Relaxed crystal structures

YCrGeO5 (Pbam), relaxed in HSE06:
{"group": "Pbam", "cell": {"a": 7.367, "b": 8.397, "c": 5.675}, "sites": [["Y", "4g", 0.1461, 0.3259, 0], ["Cr", "4e", 0, 0, 0.2521], ["Ge", "4h", 0.1142, 0.6436, 0.5], ["O", "4f", 0, 0.5, 0.2876], ["O", "4g", 0.168, 0.0554, 0], ["O", "4h", 0.1621, 0.0759, 0.5], ["O", "8i", 0.105, 0.7829, 0.2524]]}

CrGeSbO6 (P42nm), relaxed in HSE06:
{"group": "P4_2nm", "cell": {"a": 4.528, "c": 8.958}, "sites": [["Cr", "2a", 0, 0, 0], ["Ge", "2a", 0, 0, 0.3327], ["Sb", "2a", 0, 0, 0.6668], ["O", "4c", 0.1901, 0.1901, 0.1723], ["O", "4c", 0.1912, 0.1912, 0.4942], ["O", "4c", 0.2013, 0.2013, 0.8327]]}

GeV2O6 (P-1), relaxed in HSE06:
{"group": "P-1", "cell": {"a": 2.863, "b": 4.662, "c": 7.066, "alpha": 88.17, "beta": 80.69, "gamma": 88.17}, "sites": [["Ge", "1a", 0, 0, 0], ["V", "2i", 0.3147, 0.4757, 0.3149], ["O", "2i", 0.0624, 0.3063, 0.8097], ["O", "2i", 0.2206, 0.6995, 0.5537], ["O", "2i", 0.4402, 0.1768, 0.1251]]}

GeV2O6 (P42/mnm), relaxed in HSE06:
{"group": "P4_2/mnm", "cell": {"a": 4.418, "c": 8.787}, "sites": [["Ge", "2a", 0, 0, 0], ["V", "4e", 0, 0, 0.3354], ["O", "4f", 0.3008, 0.3008, 0], ["O", "8j", 0.3026, 0.3026, 0.3364]]}

Fe2GeO4 (Fd-3m), relaxed in HSE06:
{"group": "Fd-3m", "origin": 2, "cell": {"a": 8.421}, "sites": [["Fe", "16c", 0, 0, 0], ["Ge", "8b", 0.375, 0.375, 0.375], ["O", "32e", 0.2533, 0.2533, 0.2533]]}

CrGeSbO6 (P-421m), relaxed in HSE06:
{"group": "P-42_1m", "cell": {"a": 4.547, "c": 8.991}, "sites": [["Ge", "2c", 0, 0.5, 0.2664], ["Cr", "2c", 0, 0.5, 0.5772], ["Sb", "2c", 0, 0.5, 0.9105], ["O", "4e", 0.2971, 0.7971, 0.2466], ["O", "4e", 0.3072, 0.8072, 0.5893], ["O", "4e", 0.3109, 0.8109, 0.9142]]}
